Relaxed surfaces of Sr17Ti14O45 (Amm2)

Miller indices refer to the conventional cell with roughly a = 3.9 Å, b = 64.4 Å, c = 7.8 Å. A slab's termination, or an adsorbate's site, needn't be the most stable one. Unless it was free, the lattice is the bulk crystal's, which may come from another functional.

A (111) slab (135 O, 51 Sr and 42 Ti atoms), relaxed in r2SCAN+U with the first 86 atoms held:
228
Lattice="8.7402 0 0 -3.494 32.2639 0 0 0 25.8639" pbc="T T F"
O 3.5 4.638 10.992
O 1.692 22.123 11.035
Sr 7.864 6.492 11.09
O 3.503 8.328 11.194
Ti 1.75 24.095 11.171
O 6.129 24.099 11.176
Sr -0.879 10.38 11.299
O 1.865 26.011 11.333
O 3.505 12.39 11.416
O -2.62 28.025 11.384
Ti 1.741 28.02 11.38
O 1.647 29.907 11.435
Sr -0.876 14.276 11.513
O 3.507 16.167 11.621
O 5.141 2.553 11.702
Sr -0.877 18.178 11.724
O 3.507 20.197 11.84
O 0.874 4.429 11.855
Ti 5.235 4.434 11.851
Sr -0.873 22.077 11.938
O 5.359 6.437 12.022
O 3.508 23.942 12.044
O 0.883 8.355 12.073
Ti 5.244 8.359 12.069
O 5.186 10.334 12.147
Sr -0.885 25.939 12.141
O 0.883 12.267 12.285
Ti 5.237 12.27 12.278
O 3.508 28.093 12.27
O 5.309 14.231 12.42
Sr -0.855 29.597 12.355
O 0.884 16.174 12.498
Ti 5.238 16.174 12.49
Sr 2.638 2.761 12.65
O 5.199 18.138 12.577
O 7.002 4.265 12.728
O 0.884 20.076 12.71
Ti 5.24 20.081 12.703
Sr 2.609 6.42 12.834
O 5.321 22.042 12.85
O 0.879 23.973 12.919
Ti 5.234 23.989 12.912
O 7.002 8.417 12.953
Sr 2.621 10.282 13.049
O 5.154 25.963 12.98
O 0.872 27.856 13.126
Ti 5.214 27.941 13.117
Sr 8.478 0.007 13.237
O 7.001 12.162 13.156
Sr 2.617 14.181 13.259
O 5.435 29.896 13.334
O -1.739 16.192 13.375
Sr 2.618 18.083 13.471
O 0.189 2.357 13.591
Ti -0.032 4.325 13.587
O 4.366 4.408 13.605
O -1.741 19.969 13.579
O -0.092 6.306 13.664
Sr 2.615 21.979 13.681
Ti -0.012 8.275 13.811
O 4.373 8.29 13.819
O -1.743 24.03 13.799
Sr 2.618 25.867 13.894
O 0.075 10.218 13.96
Ti -0.006 12.183 14.026
O 4.378 12.188 14.034
O -1.746 27.721 13.998
Sr 2.484 29.782 14.039
O -0.048 14.129 14.111
Ti -0.008 16.09 14.238
O 4.378 16.09 14.246
Sr 5.978 2.395 14.304
O 0.062 18.03 14.378
Ti -0.009 19.994 14.449
O 3.019 32.206 14.44
O 1.748 4.448 14.486
O 4.377 19.996 14.457
O -0.06 21.934 14.529
Sr 6.112 6.303 14.584
O 1.751 8.139 14.688
Ti -0.002 23.905 14.665
O 4.377 23.909 14.67
Sr 6.109 10.19 14.793
O 0.112 25.821 14.827
Ti -0.011 27.83 14.874
O 4.368 27.835 14.878
O 2.544 27.374 7.059
O 6.181 3.641 7.599
O 5.284 8.72 7.846
Ti 3.517 28.439 8.019
Sr 0.924 10.487 8.115
O 5.28 12.53 8.077
O -0.584 28.274 8.08
O 3.126 30.184 8.22
O 5.272 16.402 8.287
O 6.921 6.633 8.4
Sr 0.902 14.429 8.359
O 2.895 4.618 8.452
Ti 7.115 4.789 8.496
O 7.227 10.566 8.454
O 5.273 20.305 8.511
Ti 6.816 8.594 8.638
O 2.569 8.729 8.628
Sr 0.892 18.342 8.572
O -1.526 14.447 8.687
O 5.297 24.164 8.67
Sr 0.965 26.316 8.688
O 5.241 28.143 8.746
O 2.495 12.475 8.753
Ti 6.833 12.453 8.836
Sr 0.904 22.298 8.769
O -1.549 18.328 8.892
Sr 4.127 6.775 8.998
O 2.491 16.369 8.957
O 0.017 4.232 9.144
Ti 6.826 16.363 9.055
O -1.514 22.203 9.129
Sr 0.83 29.946 9.066
Sr 4.429 2.953 9.192
O 2.491 20.269 9.16
Ti -1.912 20.284 9.274
Sr 1.23 0.227 9.379
O -0.021 8.594 9.449
Sr 4.263 10.493 9.354
O 2.482 24.115 9.437
Ti -1.705 28.093 9.409
Sr 4.267 14.36 9.467
Ti -1.909 24.201 9.471
O -1.637 26.096 9.457
O 0.035 12.438 9.569
O 2.643 27.951 9.648
Sr 4.282 18.284 9.662
Ti 1.832 4.496 9.848
O 0.033 16.351 9.789
Sr 4.254 22.236 9.863
O -1.585 30.242 9.913
O 0.037 20.185 10.001
O 2.017 2.428 10.142
O 6.214 4.545 10.121
O 1.669 6.446 10.177
Ti 1.707 8.349 10.171
O 0.001 24.125 10.276
Sr 4.365 26.008 10.265
O 6.183 8.551 10.368
O 1.749 10.437 10.492
Ti 1.788 12.322 10.481
O 6.214 12.38 10.574
O 0.02 27.939 10.595
Sr 4.417 29.922 10.58
O 1.72 14.333 10.656
Ti 1.807 16.254 10.695
O 6.211 16.281 10.791
O 8.33 0.203 10.922
Sr 7.964 2.674 10.942
O 1.801 18.225 10.88
Ti 1.805 20.192 10.886
O 6.221 20.178 11.016
O 1.707 12.19 14.886
Sr 5.911 14.092 14.852
O -0.072 29.753 14.93
Sr 5.884 17.959 15.047
O 1.706 15.994 15.095
Sr 5.838 21.832 15.248
O 3.594 2.45 15.313
O 7.746 4.27 15.334
O 1.704 20.005 15.316
Ti 3.446 4.399 15.413
O 3.687 6.265 15.515
Ti 3.412 8.31 15.6
O 3.401 10.167 15.604
O 1.663 23.772 15.556
Sr -2.761 25.811 15.603
O 3.485 14.057 15.847
Sr -2.532 29.282 15.839
O -0.779 8.151 15.946
Ti 3.378 12.141 15.949
O 1.724 27.75 15.866
O -0.825 12.141 15.962
O 3.424 17.946 16.024
Sr 0.986 2.732 16.13
O -0.817 15.982 16.187
Ti 3.362 15.969 16.176
O 3.479 21.848 16.312
Sr 0.937 6.256 16.426
O -0.814 19.807 16.414
Ti 3.353 19.838 16.388
O 5.27 8.333 16.484
O 3.401 25.743 16.549
Sr 1.028 10.123 16.567
Ti 3.325 23.765 16.635
O -0.772 27.725 16.634
Ti 3.63 27.765 16.555
O 5.315 12.082 16.674
Sr 0.983 14.004 16.716
O 5.333 4.532 16.833
O 3.291 29.648 16.778
Sr 3.187 32.022 16.81
O 5.314 15.954 16.882
Sr 0.987 17.856 16.921
O 6.919 2.143 16.998
Ti 7.089 3.96 17.026
O -0.833 23.798 16.953
O 2.639 4.215 17.095
O 5.306 19.72 17.085
Sr 1.028 21.734 17.15
Sr 0.957 25.754 17.136
O 2.523 7.974 17.227
Sr 0.794 29.743 17.203
Ti 6.816 8.521 17.404
O 2.343 12.018 17.382
Ti 6.88 12.15 17.432
O 5.163 27.668 17.405
O 5.271 23.57 17.487
Sr 4.31 2.149 17.563
O 2.33 15.903 17.603
Ti 6.875 15.874 17.624
O 1.042 32.088 17.637
Ti -1.877 19.567 17.82
O 2.322 19.776 17.822
O -0.232 4.476 17.895
O 7.277 10.348 17.904
Sr 4.311 6.452 17.964
O -1.505 13.999 18.016
O 2.267 23.733 18.048
O -1.507 17.75 18.239
Ti -1.95 23.181 18.172
O 6.628 7.239 18.534
O -1.557 21.446 18.501

A (151) slab (180 O, 68 Sr and 56 Ti atoms), relaxed in r2SCAN+U with the first 112 atoms held:
304
Lattice="8.7402 0 0 0.0104 33.383 0 0 0 28.7571" pbc="T T F"
O 7.198 1.36 11.901
O 1.772 12.267 12.047
O 6.15 28.608 11.953
O 5.219 22.486 12.076
O 0.027 32.476 12.094
Ti 0.014 16.36 12.246
Sr 6.746 3.702 12.302
Sr 0.907 6.518 12.305
O 4.399 16.363 12.255
Sr 7.888 26.472 12.275
O 7.022 20.416 12.449
O 3.627 10.244 12.46
O 1.885 30.445 12.507
Sr 4.246 1.1 12.566
Sr 6.13 14.251 12.579
O 0.905 24.353 12.611
Ti 5.261 24.36 12.606
O 5.271 7.972 12.696
O 8.713 18.245 12.737
O 3.529 28.273 12.77
Ti 3.513 12.114 12.908
O 7.892 12.108 12.912
Sr 2.639 22.245 12.939
Ti 1.762 32.4 12.973
O 6.141 32.404 12.979
O 7.198 5.926 13.141
O 1.774 16.192 13.114
O 5.342 26.247 13.16
Sr 0.878 10.058 13.251
Ti 0.013 20.136 13.271
O 4.398 20.134 13.279
Sr 7.876 30.206 13.283
O 1.658 0.85 13.423
O 3.455 14.028 13.398
O 7.02 24.067 13.439
O 4.782 3.387 13.465
Ti 6.977 7.851 13.549
O 2.634 7.928 13.584
Sr 6.133 18.016 13.603
O 0.899 28.121 13.632
Ti 5.255 28.138 13.628
Sr 4.246 5.813 13.846
O 5.271 11.985 13.786
O 0.083 22.004 13.814
Ti 3.506 15.894 13.931
O 7.891 15.89 13.938
O 3.529 32.286 13.859
O 6.917 9.772 14.039
Sr 2.636 26.011 13.96
O 1.775 19.842 14.106
O 5.175 30.054 14.107
Sr 7.895 0.355 14.257
Sr 0.89 13.789 14.27
Ti 0.012 23.91 14.295
O 4.397 23.91 14.303
O 0.017 7.783 14.454
O 3.577 17.782 14.481
O 7.018 27.992 14.504
O 2.641 11.68 14.606
Ti 6.996 11.667 14.595
Sr 6.132 21.787 14.627
O 0.892 31.875 14.647
O 1.658 5.596 14.711
Ti 5.235 31.959 14.656
O 5.27 15.604 14.768
O 8.701 25.789 14.779
Sr 4.38 9.576 14.937
Ti 3.507 19.667 14.957
O 7.892 19.665 14.964
Sr 2.638 29.768 14.981
O 7.084 13.535 15.148
O 1.776 23.737 15.163
O 5.446 0.443 15.277
Ti 1.751 7.404 15.251
O 6.13 7.399 15.254
Sr 0.886 17.558 15.291
Ti 0.019 27.689 15.325
O 4.398 27.691 15.33
O 0.02 11.35 15.424
O 3.467 21.569 15.452
O 7.015 31.559 15.471
O 2.647 15.446 15.632
Ti 7.002 15.443 15.623
Sr 4.994 2.785 15.679
Sr 7.895 5.601 15.682
Sr 6.136 25.555 15.652
O 1.875 9.327 15.837
O 5.269 19.499 15.825
Sr 2.494 0.183 15.943
O 0.133 29.528 15.884
Sr 4.377 13.334 15.956
Ti 3.508 23.443 15.983
O 7.893 23.436 15.988
O 3.519 7.055 16.073
O 6.961 17.328 16.114
O 1.777 27.356 16.147
Ti 1.76 11.197 16.285
O 6.14 11.192 16.289
Sr 0.887 21.329 16.316
Ti 0.009 31.483 16.35
O 4.388 31.487 16.356
O 5.446 5.009 16.518
O 0.022 15.275 16.491
O 3.59 25.33 16.537
Sr 7.866 9.141 16.628
Ti 7.001 19.219 16.648
O 2.646 19.218 16.655
Sr 6.124 29.289 16.66
O 3.03 2.47 16.842
O 1.703 13.111 16.775
O 5.268 23.15 16.816
O 8.656 33.317 16.8
O 1.127 12.729 6.86
O 6.253 20.646 7.199
O 4.016 9.095 7.513
O 1.771 30.217 7.871
O 4.784 0.484 8.045
Ti 0.14 0.712 8.014
O 6.505 13.409 7.977
Ti 1.854 13.771 7.989
O 1.428 15.68 8.01
O 3.157 27.908 8.024
O 8.345 2.352 8.08
Sr 8.084 11.474 8.118
Sr 1.089 23.523 8.089
Sr 7.535 5.553 8.306
Ti 7.097 21.623 8.344
O 2.821 21.652 8.339
O 7.3 23.469 8.263
O 5.631 7.067 8.443
Sr 4.569 19.486 8.534
O 5.345 25.292 8.524
Sr 6.062 31.545 8.468
Ti 5.36 8.943 8.572
Ti 3.268 29.598 8.584
O 1.743 0.436 8.663
O 1.214 9.385 8.652
O 3.498 13.282 8.681
O 7.856 29.666 8.717
Sr 2.698 7.438 8.824
O 0.056 21.174 8.93
Sr 0.827 27.714 8.901
O 7.27 9.202 8.969
Ti 1.896 17.204 9.03
O 6.341 17.407 9.015
O 1.79 19.012 8.951
O 5.367 11.117 9.098
O 3.721 31.549 9.086
Sr 7.749 15.149 9.165
O 2.611 25.028 9.209
O 7.867 33.258 9.213
Ti 5.383 12.98 9.256
Ti 6.891 25.223 9.287
Ti 3.666 0.095 9.363
Sr 6.048 2.06 9.401
O 5.22 29.334 9.37
O 0.862 13.237 9.484
O 0.266 6.893 9.622
Sr 4.326 23.284 9.616
O 3.545 17.06 9.68
Ti 1.879 21.036 9.736
O 7.117 27.092 9.682
Sr 2.838 10.943 9.772
Ti 0.086 8.803 9.904
O 6.12 21.181 9.861
O 0.093 24.965 9.885
Sr 0.848 31.123 9.976
O 6.624 4.373 10.079
O 5.338 14.947 10.079
Sr 4.254 26.948 10.05
Ti 6.928 29.003 10.101
O 4.435 8.778 10.223
O 3.551 1.75 10.311
Sr 7.908 18.958 10.324
O 2.582 29.183 10.285
Ti 5.396 16.765 10.404
O 7.031 12.891 10.498
O 0.861 16.896 10.485
O 1.723 22.787 10.476
O 5.344 33.19 10.521
O 8.728 10.767 10.663
O 3.51 20.628 10.727
Sr 5.941 6.661 10.778
Ti 1.776 24.904 10.812
O 6.94 31.025 10.78
O 6.294 24.653 10.933
Sr 1.14 1.356 11.045
Sr 2.836 14.587 10.979
O 1.781 8.66 11.144
O 5.349 18.754 11.106
O 0.035 28.852 11.148
Ti 8.735 12.555 11.191
O 4.367 12.599 11.3
O 1.754 26.722 11.294
O 2.569 32.787 11.294
O 3.424 6.477 11.442
Sr 8.007 22.714 11.355
Ti 6.942 32.809 11.363
Sr 6.162 10.54 11.489
O 7.051 16.557 11.462
O 0.879 20.443 11.572
Ti 5.248 20.58 11.6
Sr 4.345 30.667 11.565
O 3.57 24.604 11.738
O 0.132 14.513 11.807
Ti 3.459 8.331 11.855
O 7.826 8.296 11.889
Sr 2.706 18.489 11.97
Ti 1.752 28.623 11.967
Ti 5.236 6.915 16.821
Sr 4.366 17.156 16.852
O 0.922 7.04 17.038
O 7.936 27.171 17.041
Ti 3.547 27.28 16.975
Sr 2.35 4.816 17.069
O 3.479 11.052 17.232
Ti 1.799 15.02 17.18
O 7.062 20.993 17.239
Sr 0.885 25.112 17.272
O 6.19 15.057 17.444
O 3.498 29.193 17.399
O 5.188 8.847 17.454
Sr 7.762 12.824 17.467
O 0.005 18.846 17.46
O 1.668 31.365 17.462
Sr 6.18 32.863 17.538
O 2.681 22.98 17.671
Ti 7.08 23.033 17.655
O 6.994 6.845 17.798
O 5.253 26.992 17.802
O 1.811 16.755 17.853
Sr 4.219 21.016 17.872
O 7.705 30.929 17.921
O 8.682 4.643 18.026
Ti 5.238 10.656 18.03
O 0.756 10.857 17.996
Ti 3.369 31.058 18.04
O 3.524 14.8 18.172
O 6.981 24.785 18.225
Sr 2.617 8.652 18.359
O 6.205 18.601 18.433
Ti 1.644 18.83 18.445
Sr 0.759 28.905 18.371
O 5.37 12.702 18.511
Sr 7.909 16.665 18.53
O 0.04 22.793 18.456
O 4.386 6.511 18.63
O 3.844 32.885 18.639
O 2.643 26.851 18.746
Sr 6.178 4.621 18.81
Ti 8.687 6.478 18.772
O 1.637 20.612 18.817
Sr 4.365 24.652 18.892
Ti 6.911 26.824 18.86
O 6.947 10.511 19.02
Sr 3.231 1.794 19.114
Ti 5.121 14.518 19.132
O 6.852 28.697 19.131
O 3.527 18.525 19.233
O 8.704 8.422 19.299
Sr 2.703 12.28 19.266
O 6.173 22.319 19.43
Sr 0.434 32.788 19.374
O 0.969 14.372 19.451
O 1.739 6.055 19.638
Ti 0.136 10.247 19.63
Ti 1.69 22.545 19.633
O 4.441 10.308 19.671
Sr 8.005 20.469 19.696
O 8.703 26.573 19.727
O 3.39 30.455 19.724
O 3.94 4.043 19.923
Sr 6.032 8.037 19.903
O 0.81 18.056 19.905
Ti 5.175 18.357 19.876
O 6.717 32.392 19.887
O 1.143 1.68 20.013
O 5.194 16.496 19.96
O 1.902 24.427 19.992
Ti 7.183 30.482 19.953
Ti 3.539 5.83 20.127
Sr 2.628 16.281 20.132
O 7.689 5.86 20.188
O 6.982 14.364 20.153
O 3.528 22.129 20.225
O 5.967 26.142 20.248
Ti 1.73 26.27 20.233
Sr 0.626 3.876 20.345
O 1.676 10.323 20.413
Sr 4.488 28.274 20.438
O 0.132 30.516 20.384
O 4.218 13.854 20.582
Ti 8.542 13.801 20.671
Sr 7.588 24.135 20.747
Sr 5.806 11.938 20.804
O 8.364 12.047 20.765
O 5.664 19.835 20.905
Ti 5.191 21.769 20.905
O 0.552 22.165 20.908
Sr 4.637 32.016 20.968
O 5.904 30.152 21.237
O 4.385 6.79 21.291
O 2.557 27.098 21.489
O 5.877 22.838 22.041

A (011) slab (90 O, 34 Sr and 28 Ti atoms), relaxed in r2SCAN+U with the first 68 atoms held:
152
Lattice="3.9134 0 0 0 32.4525 0 0 0 30.6738" pbc="T T F"
O 0 12.413 12.047
Ti 0 28.149 12.064
O 1.957 28.143 12.098
O 0 30.129 12.073
O 0 26.174 12.236
Sr 1.957 10.41 12.281
O 0 8.374 12.535
Ti 0 24.224 12.562
O 1.957 24.241 12.582
Sr 1.957 6.569 12.734
O 0 22.302 12.894
O 0 4.705 12.977
Ti 0 20.339 13.04
O 1.957 20.352 13.053
Sr 1.957 2.936 13.207
O 0 18.401 13.229
Ti 0 16.455 13.509
O 1.957 16.468 13.525
O 0 14.534 13.821
Sr 1.957 29.991 13.862
Ti 0 12.574 13.979
O 1.957 12.589 13.996
O 0 28.218 14.061
O 0 10.64 14.156
Sr 1.957 26.351 14.271
Ti 0 8.686 14.458
O 1.957 8.713 14.46
O 0 24.55 14.509
Sr 1.957 22.512 14.75
O 0 6.794 14.817
Ti 0 4.783 14.921
O 1.957 4.852 14.921
O 0 2.897 15.044
O 0 20.512 15.001
Sr 1.957 18.635 15.216
O 0 16.757 15.458
O 0 30.468 15.637
Sr 1.957 14.757 15.687
O 0 12.751 15.945
O 1.957 28.54 15.984
Ti 0 28.608 15.968
Sr 1.957 10.883 16.153
O 0 26.63 16.347
O 0 9.028 16.397
Ti 0 24.707 16.451
O 1.957 24.681 16.459
Sr 1.957 7.018 16.625
O 0 22.737 16.625
Sr 1.957 3.111 16.948
O 0 4.9 16.898
Ti 0 20.818 16.915
O 1.957 20.807 16.935
O 0 18.876 17.231
Ti 0 16.936 17.387
O 1.957 16.928 17.406
Sr 1.957 30.715 17.536
O 0 14.98 17.58
O 1.957 0.759 17.837
O 1.957 13.043 17.876
Ti 0 13.052 17.86
O 0 28.966 17.915
O 0 11.112 18.187
Sr 1.957 26.845 18.156
Ti 0 9.166 18.325
O 1.957 9.154 18.348
O 0 24.839 18.416
O 0 7.195 18.474
Sr 1.957 22.979 18.622
O 0 15.457 7.695
Sr 1.957 13.98 8.023
O 0 29.427 8.03
O 0 11.761 8.178
O 1.957 27.533 8.233
Ti 0 27.645 8.301
O 0 25.605 8.538
O 0 7.939 8.622
Sr 1.957 10.11 8.556
O 1.957 23.706 8.755
Ti 0 23.756 8.804
O 0 21.782 8.874
Sr 1.957 6.207 9.028
O 0 3.905 9.115
O 1.957 19.888 9.236
Ti 0 16.106 9.339
Ti 0 19.922 9.279
O 0 17.995 9.413
Sr 1.957 29.844 9.386
Sr 1.957 2.336 9.468
O 1.957 15.922 9.658
O 0 14.026 9.874
O 1.957 32.395 9.934
Ti 0 12.219 10.031
O 1.957 12.053 10.114
O 0 27.909 10.165
Sr 1.957 25.917 10.281
O 0 10.119 10.386
Ti 0 8.286 10.488
O 1.957 8.164 10.577
O 0 6.205 10.71
O 0 23.887 10.659
Sr 1.957 22.014 10.75
Ti 0 4.339 10.965
O 1.957 4.306 11.048
O 0 20.206 11.111
Sr 1.957 18.022 11.224
Sr 0 32.351 11.176
O 0 2.327 11.459
O 0 16.22 11.646
Sr 1.957 14.369 11.755
Ti 0 5.23 18.756
O 1.957 5.239 18.818
O 0 21.025 18.941
Sr 0 0.943 19.047
Sr 1.957 19.134 19.029
O 0 3.312 19.246
O 0 17.229 19.439
Sr 1.957 15.119 19.623
O 0 13.399 19.834
Ti 0 29.065 19.829
O 1.957 29.04 19.868
O 0 31.054 19.938
O 0 27.121 20.027
Sr 1.957 11.276 20.135
O 0 9.359 20.315
Ti 0 25.157 20.346
O 1.957 25.179 20.34
Sr 1.957 7.479 20.586
O 0 23.246 20.618
O 0 5.722 20.72
O 1.957 21.346 20.846
Ti 0 21.311 20.859
Sr 1.957 3.849 21.031
Ti 0 17.301 21.249
O 0 19.41 21.324
O 0 15.566 21.577
O 1.957 17.613 21.617
Sr 1.957 30.723 21.565
Ti 0 13.423 21.672
O 1.957 13.618 21.749
O 0 11.659 21.943
Sr 1.957 27.218 21.852
O 0 29.17 21.886
Ti 0 9.534 22.157
O 1.957 9.724 22.206
Sr 1.957 23.489 22.346
O 0 25.451 22.263
O 0 7.793 22.544
O 0 3.88 22.591
Ti 0 5.674 22.574
O 1.957 5.811 22.665
Sr 1.957 19.835 22.763
O 0 21.632 22.818

A (100) slab (135 O, 51 Sr and 42 Ti atoms), relaxed in r2SCAN+U with the first 76 atoms held:
228
Lattice="7.8151 0 0 3.9076 32.2164 0 0 0 25.1834" pbc="T T F"
O 6.305 0 11.613
Sr 5.705 2.442 11.613
Sr 1.971 2.718 11.613
O 7.812 4.341 11.613
O 3.903 4.414 11.613
Sr 1.938 6.382 11.613
Sr 5.855 6.359 11.613
O 3.91 8.303 11.613
O 7.823 8.272 11.613
Sr 1.952 10.25 11.613
Sr 5.852 10.253 11.613
O 3.916 12.206 11.613
O 7.822 12.19 11.613
Sr 1.947 14.155 11.613
Sr 5.856 14.154 11.613
O 3.916 16.114 11.613
O 7.824 16.103 11.613
Sr 5.855 18.062 11.613
Sr 9.764 18.062 11.613
O 3.915 20.026 11.613
O 7.824 20.01 11.613
Sr 5.859 21.967 11.613
Sr 9.76 21.964 11.613
O 3.915 23.944 11.613
O 7.818 23.914 11.613
Sr 5.846 25.835 11.613
Sr 9.763 25.857 11.613
O 7.81 27.802 11.613
O 3.905 27.876 11.613
Sr 5.879 29.498 11.613
Sr 9.613 29.775 11.613
Sr 7.522 0 13.57
O 8.027 2.366 13.57
O 3.79 2.459 13.57
O 5.872 4.224 13.57
Ti 3.895 4.345 13.57
Ti 7.779 4.33 13.57
O 1.955 4.502 13.57
O 7.712 6.313 13.57
O 4.033 6.354 13.57
O 1.958 8.198 13.57
Ti 3.905 8.276 13.57
Ti 7.801 8.287 13.57
O 5.871 8.382 13.57
O 7.899 10.235 13.57
O 3.841 10.252 13.57
O 5.87 12.132 13.57
Ti 3.897 12.193 13.57
Ti 7.808 12.201 13.57
O 1.961 12.266 13.57
O 7.762 14.148 13.57
O 3.977 14.158 13.57
O 1.962 16.048 13.57
Ti 3.898 16.103 13.57
Ti 7.806 16.114 13.57
O 5.87 16.168 13.57
O 3.854 18.068 13.57
O 7.885 18.058 13.57
Ti 3.9 20.015 13.57
O 5.868 19.951 13.57
Ti 7.805 20.023 13.57
O 9.778 20.084 13.57
O 3.991 21.981 13.57
O 7.748 21.964 13.57
O 9.779 23.835 13.57
Ti 3.894 23.929 13.57
Ti 7.813 23.94 13.57
O 5.866 24.018 13.57
O 3.805 25.904 13.57
O 7.941 25.862 13.57
O 5.863 27.714 13.57
Ti 3.872 27.886 13.57
Ti 7.802 27.871 13.57
O 9.779 27.993 13.57
O 7.698 29.758 13.57
O 4.119 29.85 13.57
O 7.819 4.342 7.677
O 3.874 4.382 7.651
O 3.894 8.295 7.686
O 7.828 8.256 7.692
O 3.914 12.194 7.688
O 7.815 12.186 7.69
O 3.911 16.112 7.689
O 7.818 16.104 7.689
O 3.907 20.031 7.69
O 7.821 20.023 7.688
O 7.801 23.922 7.686
O 3.921 23.96 7.692
O 7.782 27.834 7.651
O 3.912 27.875 7.677
O 6.249 0 7.758
Sr 5.813 2.424 7.931
Sr 1.952 2.844 7.878
Sr 5.858 6.39 7.877
Sr 1.962 6.452 7.899
Sr 1.964 10.28 7.887
Sr 5.856 10.285 7.884
Sr 1.959 14.166 7.885
Sr 5.864 14.163 7.885
Sr 5.866 18.051 7.885
Sr 9.772 18.053 7.885
Sr 5.872 21.936 7.887
Sr 9.764 21.932 7.884
Sr 5.87 25.765 7.899
Sr 9.766 25.827 7.877
Sr 5.86 29.373 7.878
Sr 9.721 29.792 7.931
O 3.784 2.448 9.595
O 7.986 2.366 9.585
O 5.862 4.271 9.647
Ti 3.917 4.375 9.627
Ti 7.782 4.385 9.638
O 1.947 4.506 9.649
O 3.998 6.343 9.615
O 7.725 6.314 9.635
O 1.954 8.237 9.649
Ti 3.916 8.31 9.623
Ti 7.807 8.317 9.62
O 5.864 8.351 9.629
O 3.872 10.248 9.634
O 7.855 10.237 9.631
O 1.956 12.227 9.632
Ti 3.907 12.212 9.619
O 5.865 12.171 9.636
Ti 7.818 12.213 9.617
O 3.931 14.156 9.631
O 7.796 14.15 9.632
O 1.957 16.088 9.634
Ti 3.909 16.108 9.617
O 5.865 16.128 9.634
Ti 7.817 16.109 9.617
O 3.888 18.066 9.632
O 7.839 18.061 9.631
Ti 3.91 20.003 9.617
O 5.864 19.99 9.632
Ti 7.815 20.004 9.619
O 9.772 20.045 9.636
O 3.948 21.98 9.631
O 7.78 21.968 9.634
Ti 3.899 23.9 9.62
Ti 7.823 23.907 9.623
O 9.772 23.866 9.629
O 5.861 23.98 9.649
O 3.818 25.902 9.635
O 7.905 25.873 9.615
O 5.855 27.71 9.649
Ti 3.874 27.831 9.638
Ti 7.825 27.841 9.627
O 9.769 27.945 9.647
O 4.079 29.85 9.585
O 7.691 29.768 9.595
Sr 7.558 0 9.664
O 7.813 4.38 15.512
O 3.902 4.508 15.51
O 3.915 8.312 15.537
O 7.826 8.293 15.529
O 3.921 12.207 15.534
O 7.828 12.2 15.531
O 3.922 16.111 15.532
O 7.829 16.106 15.532
O 3.92 20.016 15.531
O 7.829 20.009 15.534
O 3.918 23.924 15.529
O 7.822 23.905 15.537
O 7.809 27.709 15.51
O 3.906 27.836 15.512
Sr 5.806 2.434 15.65
Sr 1.976 2.639 15.615
Sr 5.884 29.578 15.615
Sr 9.713 29.782 15.65
O 6.489 0 15.658
Sr 1.939 6.364 15.669
Sr 5.84 6.355 15.674
Sr 1.938 10.248 15.673
Sr 5.841 10.25 15.676
Sr 1.936 14.154 15.673
Sr 5.844 14.155 15.674
Sr 5.844 18.062 15.673
Sr 9.752 18.062 15.674
Sr 5.846 21.968 15.673
Sr 9.748 21.966 15.676
Sr 5.847 25.852 15.669
Sr 9.748 25.861 15.674
O 3.904 2.531 17.218
O 7.811 29.685 17.218
O 7.836 2.399 17.329
O 3.928 29.817 17.329
Ti 3.893 4.323 17.371
Ti 7.787 4.32 17.365
O 7.831 6.352 17.438
Ti 3.854 8.268 17.395
Ti 7.764 8.274 17.383
Ti 3.857 12.187 17.389
Ti 7.765 12.195 17.385
Ti 3.854 16.104 17.387
Ti 7.761 16.112 17.387
Ti 3.858 20.021 17.385
Ti 7.764 20.029 17.389
Ti 3.857 23.943 17.383
Ti 7.762 23.948 17.395
O 3.924 25.864 17.438
Ti 3.88 27.896 17.365
Ti 7.8 27.893 17.371
O 1.952 4.399 17.454
O 5.889 4.377 17.484
O 3.935 6.407 17.491
O 1.982 8.323 17.464
O 5.904 8.32 17.462
O 3.946 10.285 17.478
O 7.845 10.264 17.457
O 1.994 12.213 17.461
O 5.905 12.221 17.463
O 3.942 14.169 17.467
O 7.857 14.158 17.461
O 1.999 16.112 17.463
O 5.907 16.104 17.463
O 7.849 18.047 17.467
O 3.95 18.058 17.461
O 5.901 20.004 17.461
O 9.813 19.996 17.463
O 7.853 21.932 17.478
O 3.937 21.952 17.457
O 5.89 23.893 17.464
O 9.812 23.896 17.462
O 7.843 25.809 17.491
O 5.859 27.817 17.454
O 9.796 27.839 17.484
Sr 7.328 0 17.769
